Relaxed surfaces of Si3Co15Ge2 (Immm)

Miller indices refer to the conventional cell with roughly a = 4.0 Å, b = 5.6 Å, c = 19.8 Å. A slab's termination, or an adsorbate's site, needn't be the most stable one. Unless it was free, the lattice is the bulk crystal's, which may come from another functional.

A (001) slab (15 Co, 2 Ge and 3 Si atoms, net moment 23.8 μB), relaxed in r2SCAN with the first 4 atoms held:
20
Lattice="3.9443 0 0 0 5.593 0 0 0 21.9101" pbc="T T F"
Co 1.972 0 10.955
Co 0 1.389 10.955
Si 1.972 2.797 10.955
Co 0 4.204 10.955
Ge 1.972 2.797 6.826
Co 1.972 0 7.077
Co 0 1.352 7.11
Co 0 4.241 7.11
Si 0 0 9.027
Co 1.972 1.424 9.022
Co 0 2.797 8.962
Co 1.972 4.169 9.022
Si 0 0 12.883
Co 1.972 1.424 12.888
Co 0 2.797 12.948
Co 1.972 4.169 12.888
Co 1.972 0 14.833
Co 0 1.352 14.801
Co 0 4.241 14.801
Ge 1.972 2.797 15.084

A (001) slab with O added as an adsorbate (30 Co, 4 Ge, 1 O and 6 Si atoms, net moment 47.7 μB), relaxed in r2SCAN with the first 24 atoms held:
41
Lattice="3.9443 5.593 0 -3.9443 5.593 0 0 0 21.9101" pbc="T T F"
Ge -1.972 2.797 5.576
Ge 1.972 2.797 5.576
Co -1.972 5.593 5.827
Co 1.972 5.593 5.827
Co 0 1.352 5.86
Co 0 4.241 5.86
Co 0 6.945 5.86
Co 0 9.835 5.86
Co 0 2.797 7.712
Co 0 8.39 7.712
Si 0 0 7.777
Co -1.972 4.169 7.772
Co 1.972 4.169 7.772
Si 0 5.593 7.777
Co -1.972 7.017 7.772
Co 1.972 7.017 7.772
Co 0 1.389 9.705
Si -1.972 2.797 9.705
Si 1.972 2.797 9.705
Co 0 4.204 9.705
Co -1.972 5.593 9.705
Co 1.972 5.593 9.705
Co 0 6.982 9.705
Co 0 9.797 9.705
Co 1.982 4.191 11.632
Si -0.004 5.593 11.634
Si 3.94 5.593 11.608
Co 1.982 6.995 11.632
Co 0.009 2.786 11.689
Co -1.976 4.187 11.655
Co -1.976 6.999 11.655
Co 0.009 8.4 11.689
Co 0.026 4.202 13.533
Co 0.026 6.984 13.533
Co 0.018 1.313 13.577
Co 1.937 5.593 13.595
Co 0.018 9.873 13.577
Co -1.845 5.593 13.695
Ge -1.934 2.755 13.774
Ge -1.934 8.431 13.774
O -3.349 5.593 14.8

A (001) slab with O added as an adsorbate (30 Co, 4 Ge, 1 O and 6 Si atoms, net moment 47.8 μB), relaxed in r2SCAN with the first 24 atoms held:
41
Lattice="3.9443 5.593 0 -3.9443 5.593 0 0 0 21.9101" pbc="T T F"
Ge -1.972 2.797 5.576
Ge 1.972 2.797 5.576
Co -1.972 5.593 5.827
Co 1.972 5.593 5.827
Co 0 1.352 5.86
Co 0 4.241 5.86
Co 0 6.945 5.86
Co 0 9.835 5.86
Co 0 2.797 7.712
Co 0 8.39 7.712
Si 0 0 7.777
Co -1.972 4.169 7.772
Co 1.972 4.169 7.772
Si 0 5.593 7.777
Co -1.972 7.017 7.772
Co 1.972 7.017 7.772
Co 0 1.389 9.705
Si -1.972 2.797 9.705
Si 1.972 2.797 9.705
Co 0 4.204 9.705
Co -1.972 5.593 9.705
Co 1.972 5.593 9.705
Co 0 6.982 9.705
Co 0 9.797 9.705
Si 0 0.01 11.585
Co 0 2.817 11.65
Si 0 5.578 11.629
Co -1.994 4.205 11.662
Co 1.994 4.205 11.662
Co -1.979 6.981 11.656
Co 1.979 6.981 11.656
Co 0 8.368 11.672
Co 0 1.446 13.526
Co 0 4.244 13.526
Co 0 6.923 13.536
Co 0 9.729 13.553
Ge -1.966 2.795 13.77
Ge 1.966 2.795 13.77
Co -1.987 5.589 13.792
Co 1.987 5.589 13.792
O 0 0.005 14.703

A (001) slab (30 Co, 4 Ge and 6 Si atoms, net moment 47.5 μB), relaxed in r2SCAN with the first 24 atoms held:
40
Lattice="3.9443 5.593 0 -3.9443 5.593 0 0 0 21.9101" pbc="T T F"
Ge -1.972 2.797 5.576
Ge 1.972 2.797 5.576
Co -1.972 5.593 5.827
Co 1.972 5.593 5.827
Co 0 1.352 5.86
Co 0 4.241 5.86
Co 0 6.945 5.86
Co 0 9.835 5.86
Co 0 2.797 7.712
Co 0 8.39 7.712
Si 0 0 7.777
Co -1.972 4.169 7.772
Co 1.972 4.169 7.772
Si 0 5.593 7.777
Co -1.972 7.017 7.772
Co 1.972 7.017 7.772
Co 0 1.389 9.705
Si -1.972 2.797 9.705
Si 1.972 2.797 9.705
Co 0 4.204 9.705
Co -1.972 5.593 9.705
Co 1.972 5.593 9.705
Co 0 6.982 9.705
Co 0 9.797 9.705
Co -1.967 4.168 11.636
Co 1.978 4.167 11.635
Si -3.939 5.593 11.634
Si 0.005 5.593 11.635
Co -1.967 7.018 11.636
Co 1.978 7.019 11.635
Co 0.006 2.795 11.696
Co 0.006 8.391 11.696
Co 0.008 1.351 13.55
Co 0.008 4.237 13.547
Co 0.008 6.949 13.547
Co 0.008 9.835 13.55
Co -1.961 5.593 13.583
Co 1.979 5.593 13.579
Ge -1.965 2.796 13.832
Ge -1.965 8.39 13.832
